Relaxed crystal structures

Y5B (P63/mmc), relaxed in r2SCAN:
{"group": "P6_3/mmc", "cell": {"a": 3.67, "c": 30.1}, "sites": [["Y", "2a", 0, 0, 0], ["Y", "4e", 0, 0, 0.1981], ["Y", "4f", "1/3", "2/3", 0.0965], ["B", "2c", "1/3", "2/3", 0.25]]}

Y5B (I4/m), relaxed in r2SCAN:
{"group": "I4/m", "cell": {"a": 8.37, "c": 5.225}, "sites": [["Y", "2a", 0, 0, 0], ["Y", "8h", 0.2107, 0.4093, 0], ["B", "2b", 0, 0, 0.5]]}

Y5B (Cmcm), relaxed in r2SCAN:
{"group": "Cmcm", "cell": {"a": 3.601, "b": 54.973, "c": 3.398}, "sites": [["B", "4c", 0, 0.4941, 0.25], ["Y", "4c", 0, 0.0289, 0.25], ["Y", "4c", 0, 0.4187, 0.25], ["Y", "4c", 0, 0.129, 0.25], ["Y", "4c", 0, 0.3228, 0.25], ["Y", "4c", 0, 0.226, 0.25]]}

Y5B (R-3m), relaxed in r2SCAN:
{"group": "R-3m", "cell": {"a": 3.538, "c": 92.05}, "sites": [["B", "6c", 0, 0, 0.3331], ["Y", "6c", 0, 0, 0.02], ["Y", "6c", 0, 0, 0.2794], ["Y", "6c", 0, 0, 0.0859], ["Y", "6c", 0, 0, 0.215], ["Y", "6c", 0, 0, 0.1505]]}

Y5B (Cmcm), relaxed in r2SCAN:
{"group": "Cmcm", "cell": {"a": 3.624, "b": 64.79, "c": 5.819}, "sites": [["B", "8f", 0, 0.5099, 0.101], ["Y", "4c", 0, 0.9842, 0.25], ["Y", "4c", 0, 0.0401, 0.25], ["Y", "4c", 0, 0.5945, 0.25], ["Y", "4c", 0, 0.1437, 0.25], ["Y", "4c", 0, 0.6929, 0.25], ["Y", "4c", 0, 0.2417, 0.25], ["Y", "4c", 0, 0.7906, 0.25], ["Y", "4c", 0, 0.3393, 0.25], ["Y", "4c", 0, 0.888, 0.25], ["Y", "4c", 0, 0.4362, 0.25]]}

Y5B (P2/c), relaxed in r2SCAN:
{"group": "P2/c", "cell": {"a": 30.125, "b": 3.595, "c": 6.361, "beta": 89.17}, "sites": [["B", "4g", 0.0095, 0.5005, 0.1243], ["Y", "4g", 0.0539, -0.0011, 0.8711], ["Y", "4g", 0.1625, 0.2741, 0.109], ["Y", "4g", 0.2578, 0.7579, 0.9294], ["Y", "4g", 0.3542, 0.2521, 0.0952], ["Y", "4g", 0.4517, 0.7501, 0.9177]]}

Y5B (Pmc21), relaxed in r2SCAN:
{"group": "Pmc2_1", "cell": {"a": 60.116, "b": 3.627, "c": 6.33}, "sites": [["B", "4c", 0.0236, 0.4987, 0.875], ["B", "4c", 0.0326, 0.4996, 0.125], ["Y", "2a", 0, 0.0025, 0.1251], ["Y", "4c", 0.055, -0.0036, 0.8749], ["Y", "4c", 0.1094, 0.2712, 0.1115], ["Y", "4c", 0.1576, 0.7548, 0.942], ["Y", "4c", 0.2067, 0.2514, 0.1104], ["Y", "4c", 0.2555, 0.7505, 0.9417], ["Y", "4c", 0.3044, 0.2502, 0.1103], ["Y", "4c", 0.3533, 0.75, 0.9418], ["Y", "4c", 0.4022, 0.25, 0.1102], ["Y", "4c", 0.4511, 0.75, 0.9416], ["Y", "2b", 0.5, 0.25, 0.1102]]}

Y5B (P21/c), relaxed in r2SCAN:
{"group": "P2_1/c", "cell": {"a": 60.297, "b": 3.6, "c": 6.354, "beta": 90.24}, "sites": [["B", "4e", 0.0488, 0.7478, 0.8768], ["B", "4e", 0.0584, 0.7516, 0.1272], ["Y", "4e", 0.0267, 0.2503, 0.1257], ["Y", "4e", 0.0805, 0.2438, 0.8782], ["Y", "4e", 0.1347, 0.9761, 0.1492], ["Y", "4e", 0.1828, 0.495, 0.3231], ["Y", "4e", 0.2318, 0.9987, 0.1538], ["Y", "4e", 0.2804, 0.4993, 0.3271], ["Y", "4e", 0.3292, -0.0002, 0.1576], ["Y", "4e", 0.378, 0.5001, 0.3306], ["Y", "4e", 0.4268, 0, 0.1615], ["Y", "4e", 0.4756, 0.4999, 0.3347]]}

Y5B (Pmmn), relaxed in r2SCAN:
{"group": "Pmmn", "origin": 2, "cell": {"a": 5.827, "b": 3.617, "c": 64.817}, "sites": [["B", "4f", 0.8969, 0.25, 0.936], ["B", "4f", 0.3984, 0.25, 0.9553], ["Y", "2b", 0.25, 0.75, 0.9298], ["Y", "2b", 0.25, 0.75, 0.985], ["Y", "2a", 0.25, 0.25, 0.0379], ["Y", "2a", 0.25, 0.25, 0.0944], ["Y", "2b", 0.25, 0.75, 0.1489], ["Y", "2a", 0.25, 0.25, 0.1982], ["Y", "2b", 0.25, 0.75, 0.2474], ["Y", "2a", 0.25, 0.25, 0.2963], ["Y", "2b", 0.25, 0.75, 0.3452], ["Y", "2a", 0.25, 0.25, 0.3941], ["Y", "2b", 0.25, 0.75, 0.4429], ["Y", "2a", 0.25, 0.25, 0.4917], ["Y", "2b", 0.25, 0.75, 0.5406], ["Y", "2a", 0.25, 0.25, 0.5894], ["Y", "2b", 0.25, 0.75, 0.6382], ["Y", "2a", 0.25, 0.25, 0.6871], ["Y", "2b", 0.25, 0.75, 0.7359], ["Y", "2a", 0.25, 0.25, 0.7847], ["Y", "2b", 0.25, 0.75, 0.8334], ["Y", "2a", 0.25, 0.25, 0.8815]]}
